Relaxed structures: Cmcm LaRh(010) on Fm-3m Fe3Si(100)

1 cell of LaRh(010) on 1 of Fe3Si(100), with [001] along [011]; the film is strained by +0.0% and −3.2% in the plane and +2.7% along its normal. The learned potential PET-MAD placed the film on the substrate, for up to three pairs of terminations. DFT then relaxed up to 6 Å on each side of the interface, with the rest of the substrate held and the rest of the film rigid, and the same atoms of each slab alone.

The interface (15 Fe, 4 La, 4 Rh and 5 Si atoms), relaxed in r2SCAN+rVV10:
28
Lattice="3.9658 0 0 0 3.9658 0 0 0 38.4" pbc="T T F"
Si 0 0 7.24
Fe 1.983 1.983 7.24
Fe 1.983 0 8.642
Fe 0 1.983 8.642
Fe 0 0 10.044
Si 1.983 1.983 10.044
Fe 1.983 0 11.446
Fe 0 1.983 11.446
Si 0 0 12.849
Fe 1.983 1.983 12.849
Fe 1.983 0 14.251
Fe 0 1.983 14.251
Fe 0.001 0 15.64
Si 1.984 1.983 15.628
Fe 0.002 1.984 17.044
Fe 1.982 3.965 17.043
Si 3.965 0.003 18.373
Fe 1.99 1.979 18.442
Fe 0.014 1.992 19.947
Fe 1.978 3.959 19.942
Rh 1.963 1.979 21.696
La 3.952 0.001 22.507
Rh 1.304 1.999 24.549
La 2.793 0.022 25.574
La 0.813 2.003 28.21
Rh 2.796 0.024 28.758
Rh 0.808 3.965 30.825
La 2.799 1.988 31.411

The slab of Fm-3m Fe3Si(100) alone (15 Fe and 5 Si atoms), relaxed in r2SCAN+rVV10:
20
Lattice="3.9658 0 0 0 3.9658 0 0 0 25.92" pbc="T T F"
Si 0 0 6.65
Fe 1.983 1.983 6.65
Fe 1.983 0 8.053
Fe 0 1.983 8.053
Fe 0 0 9.455
Si 1.983 1.983 9.455
Fe 1.983 0 10.857
Fe 0 1.983 10.857
Si 0 0 12.259
Fe 1.983 1.983 12.259
Fe 1.983 0 13.661
Fe 0 1.983 13.661
Fe 0 0 15.046
Si 1.985 1.985 15.042
Fe 1.982 0.003 16.44
Fe 0.003 1.982 16.44
Fe 1.988 1.988 17.835
Si 3.957 3.958 17.798
Fe 1.961 0.024 19.33
Fe 0.025 1.961 19.331

The strained slab of Cmcm LaRh(010) alone (4 La and 4 Rh atoms), relaxed in r2SCAN+rVV10:
8
Lattice="3.9658 0 0 0 3.9658 0 0 0 22.4" pbc="T T F"
La 0.826 0.026 6.601
Rh 2.793 1.993 7.224
Rh 0.813 2.013 9.251
La 2.801 0.028 9.836
La 0.818 2.013 12.477
Rh 2.8 0.033 13.025
Rh 0.813 0.009 15.091
La 2.804 1.997 15.678

The interface (15 Fe, 4 La, 4 Rh and 5 Si atoms), relaxed in r2SCAN+rVV10:
28
Lattice="3.9658 0 0 0 3.9658 0 0 0 38.4" pbc="T T F"
Fe 1.983 0 7.241
Fe 0 1.983 7.241
Fe 0 0 8.643
Si 1.983 1.983 8.643
Fe 1.983 0 10.045
Fe 0 1.983 10.045
Si 0 0 11.447
Fe 1.983 1.983 11.447
Fe 1.983 0 12.85
Fe 0 1.983 12.85
Fe 0 0 14.252
Si 1.983 1.983 14.252
Fe 1.982 0 15.649
Fe 3.964 1.983 15.65
Si 3.963 0 17.043
Fe 1.98 1.983 17.054
Fe 1.979 0 18.474
Fe 3.962 1.983 18.479
Fe 3.962 0 19.809
Si 1.98 1.983 19.845
Rh 1.984 0 21.371
La 3.957 1.983 22.408
Rh 2.589 0.002 24.271
La 1.195 1.988 25.444
La 3.17 0.003 28.091
Rh 1.186 1.989 28.638
Rh 3.164 1.965 30.705
La 1.19 3.954 31.291

The slab of Fm-3m Fe3Si(100) alone (15 Fe and 5 Si atoms), relaxed in r2SCAN+rVV10:
20
Lattice="3.9658 0 0 0 3.9658 0 0 0 25.92" pbc="T T F"
Fe 1.983 0 6.65
Fe 0 1.983 6.65
Fe 0 0 8.053
Si 1.983 1.983 8.053
Fe 1.983 0 9.455
Fe 0 1.983 9.455
Si 0 0 10.857
Fe 1.983 1.983 10.857
Fe 1.983 0 12.259
Fe 0 1.983 12.259
Fe 0 0 13.661
Si 1.983 1.983 13.661
Fe 1.983 0 15.057
Fe 0 1.983 15.057
Si 0 0 16.457
Fe 1.983 1.983 16.452
Fe 1.983 0 17.901
Fe 0 1.983 17.901
Si 1.983 1.983 19.146
Fe 0 0 19.237
